Relaxed structures from a DFT study of F on O's site next to a vacancy of La in La2O3 (P-3m1); on the O site with 4 La at 2.37 to 2.45 Å

They can include metastable forms, forms that only their symmetry keeps from distorting, and reference structures, such as a clean host or a free molecule. Many lattices were held, and may come from another functional. Learned potentials proposed many of the starting structures, and made any amorphous part.

A supercell with the defect (1 F, 47 La and 71 O atoms, charge -2), relaxed in r2SCAN:
119
Lattice="0 13.6321 0 11.8057 -6.816 0 0 -6.816 -12.254" pbc="T T T"
O 9.852 -10.234 -12.222
O 4.175 -7.039 -12.182
O 7.912 -6.85 -12.201
O 5.887 -3.421 -12.221
O 1.969 -3.056 -12.156
O 11.569 -0.222 -12.181
O 7.829 -0.035 -12.2
O 0.011 0.094 -12.245
O 3.923 0.094 -12.247
La 9.802 -7.961 -10.763
La 0.019 -4.496 -10.832
La 3.919 -4.497 -10.832
La 5.94 -1.146 -10.765
La 1.968 5.732 -10.842
La 5.88 -7.953 -10.732
La 7.85 -4.581 -10.741
La 11.793 -4.553 -10.707
La 1.969 -1.089 -10.737
La 9.861 -1.137 -10.733
La 7.892 2.236 -10.74
La 3.946 2.264 -10.707
O 1.968 -5.626 -10.195
O 7.853 -9.148 -10.089
O 11.785 -9.053 -10.088
O 5.878 -5.658 -10.08
O 9.839 -5.677 -10.062
O 7.888 -2.332 -10.09
O 3.957 -2.237 -10.089
O 5.902 1.138 -10.063
O 1.968 1.222 -10.062
O 9.864 1.159 -10.081
O 0.038 4.513 -10.059
O 3.898 4.513 -10.058
O 9.759 -7.978 -8.35
O 0.015 -4.52 -8.361
O 3.922 -4.52 -8.362
O 5.981 -1.162 -8.351
O 1.968 5.782 -8.401
O 5.892 -7.944 -8.269
O 7.854 -4.573 -8.275
O 9.848 -1.128 -8.269
O 7.889 2.243 -8.274
O 11.802 -4.561 -8.215
O 1.968 -1.078 -8.24
O 3.938 2.254 -8.215
La 11.77 -9.053 -7.676
La 3.972 -2.237 -7.676
La 9.883 1.148 -7.65
La 1.969 8 -7.701
La 5.861 -5.669 -7.65
La 9.83 -5.727 -7.612
La 7.905 -2.3 -7.647
La 5.911 1.09 -7.614
La 7.834 4.516 -7.646
La 0.06 4.568 -7.648
La 3.874 4.567 -7.649
La 1.968 1.174 -7.528
O 1.967 3.706 -6.285
O 11.581 -6.997 -6.223
O 4.16 -0.182 -6.223
O 0.03 6.9 -6.16
O 3.906 6.9 -6.158
O 7.855 -6.856 -6.097
O 5.878 -3.413 -6.116
O 9.813 -3.43 -6.082
O 1.969 -3.339 -6.115
O 7.886 -0.041 -6.097
O 5.927 3.388 -6.085
O 9.866 3.401 -6.114
O 1.969 1.149 -4.858
La 1.97 -1.16 -4.733
La 1.969 5.758 -4.664
La 9.824 -7.989 -4.637
La 7.883 -4.577 -4.605
La 3.94 -4.509 -4.615
La 11.762 -4.511 -4.587
La 5.921 -1.173 -4.638
La 9.831 -1.142 -4.618
La 7.86 2.239 -4.607
La 3.981 2.305 -4.587
La 11.8 2.305 -4.615
La 5.91 5.676 -4.619
O 9.83 -5.728 -3.983
O 5.912 1.088 -3.985
O 9.845 1.132 -3.954
O 0.023 4.593 -4.018
O 3.913 4.592 -4.018
O 5.896 7.948 -3.954
O 1.968 8.032 -3.961
O 7.906 -2.316 -3.947
O 3.894 -2.231 -3.919
O 7.835 4.499 -3.947
O 0.044 11.401 -3.918
O 11.686 -4.461 -2.269
O 4.054 2.352 -2.269
O 5.953 -1.175 -2.201
F 1.969 -1.064 -2.231
O 9.858 -1.147 -2.161
O 11.788 2.295 -2.182
O 9.79 5.641 -2.199
O 5.882 5.668 -2.16
O 1.968 5.751 -2.227
O 3.952 9.112 -2.183
O 7.894 -4.583 -2.147
O 7.847 2.234 -2.147
La 9.921 -5.71 -1.53
La 3.993 -2.252 -1.477
La 7.901 -2.304 -1.511
La 5.821 1.106 -1.531
La 9.849 1.129 -1.502
La 0.063 4.515 -1.544
La 3.869 4.512 -1.543
La 7.84 4.512 -1.512
La 11.75 4.564 -1.476
La 5.891 7.945 -1.502
La 1.968 7.997 -1.515
O 1.969 10.349 -0.104
O 9.873 3.402 -0.044
O 5.867 10.218 -0.044
